Relaxed structures from a DFT study of B substituting for Si at the metastable form of the coincidence interface of tetragonal MoSi2(110) with O-terminated α-quartz SiO2(0001)

They can include metastable forms and reference structures, such as a clean host or a free molecule. Learned potentials proposed many of the starting structures, and made any amorphous part.

A periodic cell (BMo47O84Si128), relaxed in r2SCAN with the first 48 atoms held:
260
Lattice="13.5521 0 0 6.7438 11.755 0 -0.3492 -0.0214 22.9423" pbc="T T T"
Si 16.511 5.204 0.283
Si 14.201 8.97 0.311
Si 11.928 5.315 0.405
Si 16.348 10.415 0.366
Si 7.39 2.471 0.475
Si 7.372 5.053 0.524
Si 7.349 10.39 0.49
Si 11.913 10.464 0.505
Si 9.685 6.475 0.552
Si 2.932 2.704 0.697
Mo 14.153 3.912 0.733
Mo 16.514 7.814 0.707
Mo 9.684 11.626 0.666
Mo 9.665 3.846 0.772
Si 14.214 6.468 0.814
Mo 7.365 7.794 0.77
Mo 11.899 7.837 0.845
Mo 18.674 11.575 0.752
Mo 14.141 11.664 0.805
Si 5.2 1.276 0.875
Si 9.543 1.252 0.949
Mo 5.162 3.832 0.851
Si 5.188 6.374 0.884
Si 9.77 9.127 0.893
Si 18.676 9.068 0.992
Si 13.552 1.611 1.136
Si 11.629 4.915 20.429
Si 16.412 6.561 20.674
Si 6.897 3.696 20.789
Si 12.889 10.057 20.752
Si 10.749 0.169 20.889
Si 2.037 1.526 20.91
O 11.441 3.391 20.943
Si 7.869 8.209 20.998
O 2.691 5.187 21.535
O 13.506 8.804 21.571
O 2.252 0.127 21.681
O 7.321 2.45 21.734
O 11.479 5.898 21.707
O 16.265 7.817 21.652
O 6.627 4.956 21.784
O 17.121 10.687 21.896
O 12.354 11.065 21.929
O 11.217 1.247 22.045
O 7.086 9.258 22.014
O 1.825 2.641 22.101
O 8.364 7.029 22.054
Si 11.406 2.902 22.54
Mo 1.792 1.875 2.922
Si 8.568 3.197 2.943
Si 10.798 4.494 2.889
Si 15.302 4.52 2.929
Si 15.345 7.138 2.949
Si 13.053 8.446 2.946
Si 8.544 11.029 2.923
Si 13.062 11.012 2.932
Si 17.541 11.026 2.92
Si 8.525 0.545 3.04
Si 4.021 0.554 2.977
Mo 6.281 1.881 3.048
Mo 10.826 1.863 3.023
Si 4.041 3.22 2.998
Si 13.041 3.299 2.958
Si 6.295 4.472 2.961
Mo 4.028 5.823 3.045
Mo 8.548 5.818 2.972
Mo 13.066 5.833 2.994
Si 6.304 7.107 3.007
Si 10.814 7.123 2.972
Si 8.506 8.402 2.966
Si 17.526 8.412 3.05
Mo 6.287 9.721 3.048
Mo 15.318 9.721 3.046
Si 13.063 0.466 3.101
Mo 10.779 9.738 3.053
Si 5.177 1.236 5.228
Si 9.709 1.251 5.239
Si 2.884 2.535 5.23
Mo 9.685 3.847 5.247
Mo 14.194 3.838 5.23
Si 7.435 5.155 5.226
Si 11.933 5.159 5.241
Si 5.14 6.449 5.239
Si 9.653 6.441 5.212
Si 14.168 6.458 5.216
Si 9.668 9.071 5.232
Si 14.192 9.083 5.228
Si 16.42 10.371 5.244
Si 0.661 1.248 5.252
Si 7.426 2.542 5.262
Si 11.932 2.548 5.253
Mo 5.159 3.845 5.264
Si 2.892 5.156 5.258
Mo 7.409 7.755 5.266
Mo 11.926 7.76 5.253
Mo 16.435 7.767 5.286
Si 5.157 9.071 5.258
Si 7.407 10.358 5.276
Si 11.919 10.37 5.263
Mo 9.641 11.698 5.252
Mo 14.175 11.684 5.277
Mo 18.692 11.682 5.278
Si 4.01 0.566 7.48
Si 8.559 0.603 7.496
Si 13.044 0.582 7.523
Mo 1.76 1.893 7.498
Mo 6.298 1.884 7.518
Mo 10.802 1.906 7.507
Si 4.035 3.201 7.506
Si 6.28 4.49 7.516
Si 15.316 4.487 7.542
Mo 4.016 5.812 7.504
Mo 8.549 5.79 7.52
Mo 13.063 5.79 7.513
Si 6.286 7.1 7.527
Si 10.806 7.103 7.469
Si 15.307 7.126 7.495
Si 8.53 8.399 7.521
Si 13.079 8.43 7.519
Si 17.574 8.416 7.526
Mo 6.271 9.697 7.5
Mo 10.782 9.707 7.492
Si 8.519 11.022 7.546
Si 13.031 11.029 7.529
Si 17.574 11.044 7.527
Si 8.576 3.204 7.551
Si 13.052 3.186 7.568
Si 10.808 4.473 7.573
Mo 15.279 9.726 7.567
Mo 5.136 3.843 9.649
Si 0.61 1.233 9.729
Si 5.072 1.246 9.678
Si 2.895 2.428 9.727
Si 9.696 6.455 9.719
Si 14.21 6.476 9.717
Mo 7.432 7.71 9.74
Mo 11.998 7.772 9.702
Mo 16.406 7.839 9.739
Si 16.393 10.478 9.715
Mo 9.548 11.634 9.736
Mo 14.084 11.703 9.738
Mo 18.695 11.718 9.685
Si 9.784 1.29 9.779
Si 7.355 2.574 9.787
Mo 14.278 3.822 9.823
Mo 9.712 3.862 9.84
Si 7.45 5.117 9.765
Si 12.026 5.082 9.802
Si 2.966 5.212 9.783
Si 5.114 6.437 9.776
Si 5.203 9.117 9.799
Si 9.689 9.05 9.78
Si 7.36 10.315 9.794
Si 11.817 10.373 9.774
Mo 14.171 9.14 10.405
Mo 12.004 2.45 10.783
Si 6.65 0.581 11.936
O 9.831 3.734 11.97
Si 15.465 3.906 11.952
Si 7.499 6.809 11.982
Si 16.601 8.693 11.959
B 8.72 11.293 11.966
Si 12.209 7.699 12.058
O 5.285 1.284 12.516
O 3.332 3.187 12.454
O 12.462 1.867 12.568
O 7.519 11.657 12.584
O 15.418 9.635 12.675
O 9.595 10.575 12.747
O 8.529 5.886 12.843
O 6.128 6.801 12.902
O 17.886 8.858 12.948
O 13.362 7.012 12.974
O 11.118 8.327 13.069
O 15.146 4.955 13.152
O 7.553 0.274 13.258
Si 9.259 4.471 13.272
Si 4.392 2.347 13.383
Si 13.361 0.862 13.482
Si 5.338 7.893 13.8
Si 10.282 9.538 13.754
Si 14.203 6.017 13.936
Si 15.088 10.745 13.861
O 5.465 3.339 14.068
O 8.132 3.597 14.107
O 10.489 4.838 14.279
O 12.33 0.02 14.428
O 0.824 1.714 14.433
O 3.5 1.544 14.457
O 6.454 8.829 14.496
O 16.455 11.252 14.522
O 9.14 8.806 14.617
O 11.381 10.37 14.595
O 13.125 5.194 14.793
O 15.229 6.937 14.788
O 4.387 7.107 14.831
O 14.061 10.035 14.877
Si 6.789 3.452 15.015
Si 2.155 1.655 15.358
Si 11.63 5.015 15.403
Si 7.764 8.623 15.432
Si 17.78 11.612 15.394
Si 12.617 10.165 15.618
Si 16.582 6.943 15.693
O 6.567 4.761 15.93
O 6.85 2.138 15.977
O 7.713 7.135 16.021
O 10.761 1.226 16.218
O 2.208 3.033 16.181
O 2.147 0.358 16.319
O 11.726 3.698 16.329
O 11.29 6.349 16.259
O 3.174 5.52 16.421
O 12.392 8.791 16.409
O 17.998 10.382 16.431
O 7.738 9.715 16.602
O 12.624 11.463 16.562
O 16.46 8.206 16.695
Si 7.184 5.894 16.897
Si 6.437 1.1 17.157
Si 11.161 2.459 17.193
Si 2.514 4.259 17.18
Si 11.851 7.511 17.23
Si 8.362 10.989 17.355
Si 17.228 9.405 17.481
O 8.488 5.283 17.622
O 14.654 4.748 17.786
O 6.013 6.389 17.9
O 7.785 0.737 17.99
O 9.853 3.002 17.987
O 13.126 6.956 18.05
O 5.247 1.703 18.079
O 12.315 1.947 18.216
O 10.614 8.019 18.151
O 7.138 11.589 18.198
O 3.577 3.773 18.285
O 16.114 10.294 18.265
O 9.598 10.496 18.282
O 4.785 8.722 18.45
Si 9.239 4.336 18.686
Si 14.048 5.86 18.798
Si 15.213 11.431 19.003
Si 13.122 0.865 19.111
Si 4.418 2.662 19.098
Si 5.439 7.359 19.071
Si 10.24 9.262 19.123
O 10.466 5.186 19.327
O 15.274 6.609 19.514
O 8.129 3.936 19.78
O 13.104 5.058 19.819
O 11.614 9.704 19.829
O 14.028 10.737 19.84
O 4.317 6.589 19.927
O 9.465 0.517 19.985
O 3.344 1.833 19.99
O 5.512 3.407 20.014
O 6.745 7.718 19.969
O 18.792 11.726 19.953
O 0.657 1.597 20.057
O 9.142 8.792 20.222

A periodic cell (BMo47O84Si128), relaxed in r2SCAN with the first 48 atoms held:
260
Lattice="13.5521 0 0 6.7438 11.755 0 -0.3492 -0.0214 22.9423" pbc="T T T"
Si 16.511 5.204 0.283
Si 14.201 8.97 0.311
Si 11.928 5.315 0.405
Si 16.348 10.415 0.366
Si 7.39 2.471 0.475
Si 7.372 5.053 0.524
Si 7.349 10.39 0.49
Si 11.913 10.464 0.505
Si 9.685 6.475 0.552
Si 2.932 2.704 0.697
Mo 14.153 3.912 0.733
Mo 16.514 7.814 0.707
Mo 9.684 11.626 0.666
Mo 9.665 3.846 0.772
Si 14.214 6.468 0.814
Mo 7.365 7.794 0.77
Mo 11.899 7.837 0.845
Mo 18.674 11.575 0.752
Mo 14.141 11.664 0.805
Si 5.2 1.276 0.875
Si 9.543 1.252 0.949
Mo 5.162 3.832 0.851
Si 5.188 6.374 0.884
Si 9.77 9.127 0.893
Si 18.676 9.068 0.992
Si 13.552 1.611 1.136
Si 11.629 4.915 20.429
Si 16.412 6.561 20.674
Si 6.897 3.696 20.789
Si 12.889 10.057 20.752
Si 10.749 0.169 20.889
Si 2.037 1.526 20.91
O 11.441 3.391 20.943
Si 7.869 8.209 20.998
O 2.691 5.187 21.535
O 13.506 8.804 21.571
O 2.252 0.127 21.681
O 7.321 2.45 21.734
O 11.479 5.898 21.707
O 16.265 7.817 21.652
O 6.627 4.956 21.784
O 17.121 10.687 21.896
O 12.354 11.065 21.929
O 11.217 1.247 22.045
O 7.086 9.258 22.014
O 1.825 2.641 22.101
O 8.364 7.029 22.054
Si 11.406 2.902 22.54
Mo 1.793 1.879 2.916
Si 8.567 3.197 2.944
Si 10.798 4.494 2.889
Si 15.303 4.524 2.923
Si 15.345 7.141 2.948
Si 13.053 8.448 2.946
Si 8.543 11.031 2.918
Si 13.062 11.014 2.931
Si 17.539 11.029 2.919
Si 8.524 0.546 3.04
Si 4.022 0.557 2.974
Mo 6.282 1.882 3.046
Mo 10.824 1.865 3.022
Si 4.042 3.221 2.995
Si 13.041 3.301 2.957
Si 6.295 4.473 2.959
Mo 4.028 5.825 3.042
Mo 8.548 5.819 2.97
Mo 13.066 5.835 2.992
Si 6.304 7.109 3.004
Si 10.813 7.125 2.972
Si 8.506 8.404 2.962
Si 17.525 8.415 3.047
Mo 6.287 9.723 3.044
Mo 10.779 9.739 3.049
Mo 15.316 9.724 3.046
Si 13.061 0.467 3.098
Si 5.179 1.238 5.222
Si 9.702 1.25 5.239
Si 0.664 1.254 5.241
Si 2.885 2.541 5.223
Si 11.937 2.557 5.244
Mo 9.685 3.848 5.247
Mo 14.196 3.845 5.225
Si 7.435 5.156 5.221
Si 11.933 5.166 5.238
Si 9.652 6.443 5.208
Si 5.141 6.454 5.235
Si 14.169 6.464 5.215
Si 9.667 9.073 5.224
Si 14.191 9.088 5.233
Si 16.42 10.374 5.246
Mo 9.64 11.703 5.238
Si 7.426 2.545 5.27
Mo 5.158 3.848 5.26
Si 2.893 5.162 5.254
Mo 7.409 7.759 5.259
Mo 11.927 7.763 5.25
Mo 16.435 7.772 5.28
Si 5.156 9.075 5.251
Si 7.404 10.363 5.262
Si 11.917 10.371 5.254
Mo 14.177 11.686 5.281
Mo 18.691 11.689 5.275
Si 4.017 0.576 7.462
Si 8.552 0.61 7.524
Si 13.052 0.59 7.508
Mo 1.76 1.902 7.494
Mo 6.292 1.886 7.513
Mo 10.804 1.91 7.511
Si 4.04 3.214 7.496
Si 13.067 3.206 7.54
Si 6.29 4.494 7.51
Si 15.324 4.501 7.543
Mo 4.022 5.823 7.495
Mo 8.549 5.793 7.511
Mo 13.064 5.798 7.515
Si 6.288 7.108 7.519
Si 10.804 7.108 7.464
Si 15.307 7.138 7.49
Si 8.527 8.402 7.511
Si 13.075 8.436 7.534
Si 17.573 8.432 7.516
Mo 6.271 9.711 7.488
Mo 10.768 9.711 7.48
Si 8.513 11.024 7.511
Si 13.015 11.025 7.506
Si 17.57 11.053 7.53
Si 8.574 3.193 7.572
Si 10.805 4.48 7.563
Mo 15.274 9.727 7.573
Mo 5.148 3.855 9.641
Mo 11.947 -0.007 9.661
Si 0.591 1.234 9.732
Si 5.082 1.266 9.684
B 10.554 1.689 9.692
Si 2.924 2.465 9.68
Si 9.695 6.437 9.703
Si 14.225 6.488 9.713
Mo 7.438 7.716 9.732
Mo 11.986 7.77 9.714
Mo 16.424 7.861 9.719
Si 16.365 10.621 9.725
Mo 14.01 11.646 9.722
Mo 9.574 11.662 9.686
Si 7.382 2.556 9.827
Mo 9.728 3.832 9.824
Mo 14.301 3.834 9.835
Si 7.455 5.095 9.758
Si 12.02 5.095 9.809
Si 2.981 5.253 9.785
Si 5.137 6.453 9.758
Si 9.699 9.038 9.767
Si 5.173 9.141 9.774
Si 7.339 10.329 9.758
Si 11.825 10.376 9.754
Mo 14.191 9.157 10.371
Mo 12.095 2.595 10.903
Si 6.692 0.614 11.922
Si 15.542 3.906 11.924
Si 16.653 8.716 11.928
Si 8.869 11.318 11.934
O 9.917 3.717 11.962
Si 7.508 6.777 11.961
Si 12.283 7.572 12.051
O 3.423 3.192 12.394
O 5.343 1.289 12.568
O 12.494 1.988 12.695
O 15.477 9.643 12.668
O 0.775 -0.002 12.751
O 8.554 5.856 12.81
O 9.507 10.145 12.846
O 6.135 6.743 12.884
O 13.518 6.909 12.872
O 17.944 8.844 12.922
O 7.63 0.292 13.221
O 15.22 4.855 13.202
O 11.256 8.085 13.194
Si 9.291 4.448 13.252
Si 4.42 2.353 13.386
Si 13.334 0.959 13.62
Si 5.384 7.867 13.777
Si 15.108 10.742 13.848
Si 14.269 5.945 13.931
Si 10.338 9.233 13.866
O 5.453 3.339 14.134
O 8.139 3.575 14.06
O 10.491 4.826 14.29
O 3.443 1.528 14.383
O 6.554 8.77 14.436
O 12.29 0.058 14.475
O 14.329 1.754 14.631
O 11.34 10.228 14.646
O 16.44 11.217 14.596
O 13.134 5.176 14.765
O 15.271 6.871 14.802
O 4.426 7.132 14.841
O 9.248 8.459 14.757
O 14.033 10.019 14.808
Si 6.82 3.494 15.013
Si 2.196 1.761 15.408
Si 11.646 5.028 15.398
Si 17.755 11.635 15.448
Si 7.804 8.633 15.463
Si 12.633 10.159 15.618
Si 16.617 6.992 15.704
O 6.645 4.872 15.841
O 6.897 2.23 16.04
O 2.361 3.22 16.052
O 10.718 1.267 16.229
O 11.337 6.394 16.218
O 7.58 7.323 16.345
O 7.855 9.977 16.328
O 11.726 3.734 16.362
O 2.265 0.598 16.525
O 12.476 8.836 16.51
O 18.037 10.44 16.508
O 12.639 11.531 16.451
O 3.251 5.658 16.574
O 16.441 8.311 16.618
Si 7.178 5.9 16.964
Si 6.466 1.119 17.146
Si 11.17 2.477 17.209
Si 2.583 4.331 17.194
Si 11.886 7.52 17.24
Si 8.421 11.085 17.341
Si 17.249 9.413 17.492
O 8.516 5.261 17.598
O 14.687 4.727 17.791
O 7.806 0.692 17.962
O 9.876 2.997 18.035
O 5.993 6.2 18.023
O 5.276 1.676 18.098
O 13.139 6.921 18.054
O 12.343 1.927 18.191
O 10.633 8.001 18.156
O 7.149 11.546 18.209
O 3.606 3.753 18.286
O 16.151 10.27 18.329
O 9.603 10.462 18.257
O 4.803 8.631 18.39
Si 9.248 4.338 18.696
Si 14.063 5.832 18.802
Si 15.225 11.419 19.015
Si 13.133 0.844 19.102
Si 4.433 2.638 19.103
Si 5.448 7.299 19.087
Si 10.246 9.247 19.12
O 10.467 5.202 19.333
O 15.285 6.599 19.506
O 8.124 3.95 19.778
O 13.11 5.037 19.821
O 11.615 9.704 19.827
O 14.026 10.74 19.842
O 18.787 11.723 19.945
O 9.459 0.527 19.994
O 0.661 1.586 20.049
O 3.347 1.82 19.988
O 5.513 3.39 20.026
O 4.327 6.582 19.976
O 6.754 7.721 19.955
O 9.146 8.787 20.221

A slab (BMo47O84Si128, net moment 3.6 μB), relaxed in r2SCAN with the first 48 atoms held:
260
Lattice="13.5521 0 0 6.7438 11.755 0 0 0 35.91" pbc="T T F"
Si 11.629 4.915 14.984
Si 16.412 6.561 15.229
Si 6.897 3.696 15.343
Si 12.889 10.057 15.307
Si 10.749 0.169 15.443
Si 2.037 1.526 15.464
O 11.441 3.391 15.498
Si 7.869 8.209 15.552
O 16.243 5.187 16.089
O 13.506 8.804 16.125
O 2.252 0.127 16.235
O 16.265 7.817 16.206
O 7.321 2.45 16.288
O 6.627 4.956 16.338
O 11.479 5.898 16.261
O 17.121 10.687 16.451
O 12.354 11.065 16.483
O 11.217 1.247 16.599
O 8.364 7.029 16.608
O 7.086 9.258 16.568
O 1.825 2.641 16.655
Si 11.406 2.902 17.094
Si 16.162 5.183 17.779
Si 13.852 8.949 17.808
Si 11.579 5.293 17.901
Si 15.999 10.393 17.863
Si 7.041 2.45 17.971
Si 7.023 5.032 18.02
Si 9.335 6.453 18.048
Si 6.999 10.368 17.986
Si 11.564 10.442 18.001
Si 2.583 2.683 18.193
Mo 13.804 3.891 18.23
Mo 16.165 7.792 18.203
Mo 9.335 11.605 18.162
Mo 18.325 11.553 18.248
Mo 4.813 3.811 18.348
Mo 9.316 3.824 18.268
Si 13.864 6.447 18.31
Mo 7.016 7.773 18.266
Mo 11.55 7.816 18.341
Mo 13.792 11.643 18.301
Si 9.194 1.23 18.445
Si 4.851 1.255 18.372
Si 4.839 6.353 18.38
Si 9.421 9.106 18.389
Si 18.327 9.046 18.489
Si 13.203 1.589 18.633
O 3.881 2.502 6.499
O 10.236 9.238 6.722
O 4.845 1.266 6.785
O 8.736 5.082 6.782
O 5.33 7.554 6.796
O 12.908 1.066 6.86
O 15.031 11.205 6.994
O 15.058 5.229 7.104
O 7.735 10.997 7.83
Si 4.483 2.303 7.989
O 8.231 6.041 7.98
O 17.542 9.39 7.968
Si 13.52 0.512 8.24
Si 9.96 9.832 8.201
O 15.643 4.261 8.252
Si 9.052 4.679 8.316
Si 5.044 8.122 8.28
O 9.098 11.272 8.27
O 16.186 9.05 8.382
Si 15.354 10.523 8.403
O 5.635 3.256 8.568
Si 14.589 5.441 8.642
O 10.537 4.722 8.889
O 6.376 8.697 8.984
O 9.104 8.716 9.006
O 11.325 10.264 8.961
O 12.278 0.007 9.149
O 14.402 1.548 9.117
O 8.249 3.499 9.057
O 13.102 5.117 9.102
O 3.601 1.773 9.21
O 14.003 10.1 9.203
O 4.311 7.109 9.308
O 16.297 11.525 9.265
O 15.155 6.666 9.515
Si 6.761 3.431 9.706
Si 7.73 8.614 9.85
Si 11.732 4.974 9.938
Si 2.191 1.686 9.991
Si 12.584 10.153 9.962
Si 17.696 11.651 10.051
Si 16.591 6.887 10.26
O 6.504 4.808 10.511
O 7.721 7.204 10.64
O 6.72 2.171 10.706
O 2.067 3.099 10.771
O 11.42 6.328 10.763
O 12.42 8.805 10.84
O 10.794 1.249 10.925
O 11.86 3.713 10.942
O 7.771 9.834 10.923
O 17.889 10.365 11.033
O 12.562 11.432 10.962
O 2.283 0.478 11.073
O 3.32 5.497 11.05
O 16.436 8.123 11.303
Si 7.166 5.938 11.452
Si 6.375 0.979 11.726
Si 11.921 7.546 11.7
Si 11.227 2.506 11.811
Si 2.563 4.262 11.754
Si 8.367 10.994 11.862
Si 17.18 9.345 12.06
O 8.472 5.298 12.174
O 14.733 4.816 12.39
O 7.762 0.605 12.496
O 6.014 6.39 12.493
O 9.907 3.072 12.574
O 13.176 7.022 12.58
O 10.684 8.016 12.655
O 7.104 11.534 12.724
O 5.236 1.49 12.769
O 3.618 3.658 12.813
O 9.529 10.408 12.839
O 12.353 1.99 12.864
O 16.08 10.187 12.913
O 18.323 8.711 13.034
Si 9.235 4.38 13.247
Si 14.056 5.914 13.349
Si 5.429 7.358 13.64
Si 15.216 11.386 13.56
Si 13.136 0.827 13.657
Si 4.445 2.579 13.665
Si 10.252 9.216 13.651
O 10.439 5.234 13.93
O 15.244 6.667 14.124
O 13.087 5.095 14.349
O 8.138 3.957 14.356
O 11.606 9.699 14.395
O 9.471 0.506 14.526
O 4.319 6.571 14.508
O 14.038 10.762 14.459
O 18.806 11.71 14.535
O 14.227 1.551 14.611
O 3.371 1.828 14.618
O 5.53 3.379 14.559
O 6.722 7.722 14.56
O 9.173 8.722 14.779
Mo 1.443 1.857 20.419
Si 8.218 3.176 20.433
Si 12.69 3.28 20.447
Si 10.45 4.476 20.378
Si 14.955 4.503 20.421
Si 14.997 7.119 20.447
Si 12.707 8.432 20.438
Si 8.195 11.01 20.416
Si 12.714 10.994 20.433
Si 17.191 11.008 20.417
Si 3.676 0.538 20.472
Si 8.175 0.525 20.536
Mo 10.476 1.847 20.517
Mo 5.933 1.86 20.544
Si 3.694 3.201 20.492
Si 5.945 4.451 20.459
Mo 3.68 5.805 20.538
Mo 8.198 5.799 20.471
Mo 12.717 5.817 20.492
Si 5.954 7.088 20.503
Si 10.465 7.106 20.466
Si 8.158 8.384 20.46
Si 17.176 8.394 20.548
Mo 5.941 9.703 20.541
Mo 14.97 9.703 20.541
Si 12.712 0.449 20.596
Mo 10.431 9.721 20.553
Si 4.83 1.217 22.724
Si 9.359 1.225 22.717
Si 13.864 1.236 22.733
Si 2.539 2.525 22.713
Mo 9.338 3.825 22.74
Mo 13.844 3.825 22.721
Si 7.079 5.137 22.717
Si 11.588 5.149 22.726
Si 4.792 6.428 22.735
Si 9.304 6.427 22.697
Si 13.825 6.452 22.717
Mo 11.581 7.753 22.745
Si 9.32 9.055 22.728
Si 13.847 9.067 22.729
Si 18.362 9.056 22.747
Si 16.077 10.352 22.742
Mo 9.291 11.685 22.746
Si 7.073 2.518 22.754
Si 11.582 2.526 22.758
Mo 4.808 3.824 22.761
Si 16.101 5.14 22.751
Mo 7.057 7.741 22.765
Mo 16.096 7.741 22.78
Si 7.059 10.343 22.758
Si 11.581 10.361 22.763
Mo 13.829 11.67 22.783
Mo 18.345 11.669 22.769
Si 10.453 7.11 24.929
Si 3.662 0.539 24.969
Si 12.726 0.549 25.017
Si 8.209 0.584 25.037
Mo 1.406 1.877 24.988
Mo 5.936 1.87 25.014
Mo 10.479 1.888 25.044
Si 8.227 3.194 24.993
Si 12.692 3.204 25.049
Si 5.915 4.449 25.006
Si 10.456 4.497 25.029
Si 14.96 4.492 24.999
Mo 3.675 5.77 25.007
Mo 8.19 5.785 24.994
Mo 12.709 5.809 24.989
Si 5.944 7.08 25.032
Si 14.972 7.136 25.031
Si 8.177 8.375 25.028
Si 12.732 8.429 25.049
Si 17.236 8.409 24.998
Mo 5.932 9.694 24.995
Mo 10.43 9.697 24.978
Mo 14.971 9.725 25.019
Si 8.171 10.994 25.005
Si 17.22 11.014 25.033
Si 3.682 3.166 25.055
Si 12.707 11.001 25.073
B 13.641 1.491 26.769
Si 4.719 1.101 27.197
Si 7.128 2.548 27.196
Mo 13.893 3.828 27.192
Mo 9.362 3.865 27.204
Si 7.014 5.044 27.202
Si 9.408 6.453 27.184
Mo 7.079 7.631 27.241
Mo 11.581 7.773 27.191
Mo 16.131 7.802 27.197
Mo 9.203 11.598 27.157
Mo 18.407 11.697 27.193
Si 2.464 2.277 27.256
Mo 4.783 3.735 27.293
Si 11.656 5.137 27.33
Si 16.147 5.306 27.274
Si 4.782 6.419 27.271
Si 13.896 6.441 27.283
Si 9.337 9.026 27.265
Si 18.408 9.014 27.283
Si 7.025 10.169 27.279
Si 11.453 10.345 27.321
Si 16.068 10.419 27.269
Mo 13.789 11.723 27.259
Si 9.396 1.25 27.416
Mo 11.635 2.514 27.5
Mo 13.797 9.134 27.622
Si 0.327 0.485 28.518
Si 2.477 3.769 28.962
Si 5.873 1.912 29.057
Si 8.153 5.868 29.05
Si 12.745 7.255 29.317
Si 14.971 7.775 29.401
